Relaxed surfaces of WRuOs (Ama2)

Miller indices refer to the conventional cell with roughly a = 4.4 Å, b = 4.8 Å, c = 8.2 Å. A slab's termination, or an adsorbate's site, needn't be the most stable one. Unless it was free, the lattice is the bulk crystal's, which may come from another functional.

A (100) slab (8 Os, 8 Ru and 8 W atoms), relaxed in r2SCAN:
24
Lattice="4.7645 0 0 2.3822 4.1553 0 0 0 30.0978" pbc="T T F"
W 3.196 0 7.445
Ru 3.174 2.776 7.427
Os 0.796 1.361 7.458
Os 3.949 1.388 9.5
Ru 6.33 2.767 9.482
W 1.536 0.006 9.551
W 3.233 0.009 11.781
Os 5.564 1.404 11.776
Ru 3.178 2.75 11.772
W 1.541 0.007 13.92
Os 3.966 1.402 13.939
Ru 1.585 2.751 13.935
W 3.224 0.007 16.178
Os 5.563 1.402 16.159
Ru 3.179 2.751 16.163
W 1.532 0.009 18.317
Os 3.965 1.404 18.322
Ru 1.586 2.75 18.326
W 3.229 0.006 20.546
Os 0.816 1.388 20.598
Ru 3.199 2.767 20.615
Os 3.969 1.361 22.64
W 1.569 0 22.653
Ru 6.355 2.776 22.671

A (013) slab (10 Os, 10 Ru and 10 W atoms), relaxed in r2SCAN with the first 12 atoms held:
30
Lattice="4.3879 0 0 0 8.2669 0 0 0 25.169" pbc="T T F"
Ru 3.291 1.368 10.568
Os 3.291 4.11 10.601
W 3.291 6.906 10.615
W 1.097 1.297 12.16
Ru 1.097 4.106 12.16
Os 1.097 6.84 12.189
W 3.291 2.758 13.009
Ru 3.291 5.487 12.963
Os 3.291 8.228 12.996
Os 1.097 2.692 14.583
W 1.097 5.416 14.555
Ru 1.097 8.225 14.554
Ru 1.097 4.124 7.449
W 1.097 1.295 7.533
Os 1.097 6.782 7.536
Ru 3.291 5.589 8.148
Os 3.291 0.037 8.176
W 3.291 2.791 8.289
W 1.097 5.446 9.749
Ru 1.097 0.003 9.769
Os 1.097 2.699 9.796
Ru 3.291 1.358 15.344
Os 3.291 4.054 15.391
W 3.291 6.882 15.405
W 1.097 1.245 16.872
Ru 1.097 3.992 17.004
Os 1.097 6.766 16.979
W 3.291 2.775 17.617
Ru 3.291 5.529 17.672
Os 3.291 8.19 17.656

A (010) slab (10 Os, 10 Ru and 10 W atoms), relaxed in r2SCAN:
30
Lattice="4.3879 0 0 0 8.3106 0 0 0 25.0531" pbc="T T F"
Ru 3.291 5.543 7.414
W 3.291 0.011 7.534
Os 3.291 2.831 7.465
Ru 1.097 1.362 8.154
W 1.097 4.093 8.185
Os 1.097 6.932 8.158
Ru 3.291 1.383 9.716
Os 3.291 6.948 9.723
W 3.291 4.162 9.766
Os 1.097 2.738 10.524
Ru 1.097 5.566 10.529
W 1.097 8.289 10.487
Os 3.291 2.759 12.142
Ru 3.291 5.559 12.143
W 3.291 8.309 12.189
Ru 1.097 1.404 12.91
W 1.097 4.154 12.864
Os 1.097 6.914 12.911
Ru 3.291 1.411 14.524
Os 3.291 6.893 14.529
W 3.291 4.134 14.566
W 1.097 0.007 15.287
Os 1.097 2.793 15.33
Ru 1.097 5.538 15.337
Os 3.291 2.777 16.895
Ru 3.291 5.517 16.899
W 3.291 8.248 16.868
W 1.097 4.167 17.519
Ru 1.097 1.387 17.639
Os 1.097 6.986 17.588

A (113) slab (10 Os, 10 Ru and 10 W atoms), relaxed in r2SCAN with the first 6 atoms held:
30
Lattice="6.4772 0 0 1.2203 6.3802 0 0 0 23.5199" pbc="T T F"
W 6.622 1.921 11.615
Os 4.839 4.074 11.603
Ru 3.083 6.18 11.574
W 3.892 1.565 11.921
Os 2.171 3.676 11.946
Ru 6.899 5.777 11.92
Ru 1.358 4.667 7.409
W 4.802 0.606 7.512
Os 3.052 2.52 7.494
Ru 5.122 4.308 7.726
W 2.036 0.018 7.81
Os 0.447 2.188 7.8
Os 0.084 0.155 9.493
Ru 4.821 2.249 9.515
W 3.102 4.343 9.502
W 6.857 4.009 9.741
Ru 2.195 1.835 9.809
Os 5.149 6.131 9.79
Ru 6.568 3.71 13.691
Os 1.835 1.638 13.762
W 4.868 5.848 13.766
Os 5.684 1.205 14.013
Ru 3.939 3.307 14.008
W 2.162 5.487 14.018
Os 6.621 5.507 15.735
Ru 3.584 1.249 15.761
W 2.025 3.51 15.755
W 5.659 2.975 15.968
Ru 0.879 1.004 16.101
Os 4.017 5.11 16.083
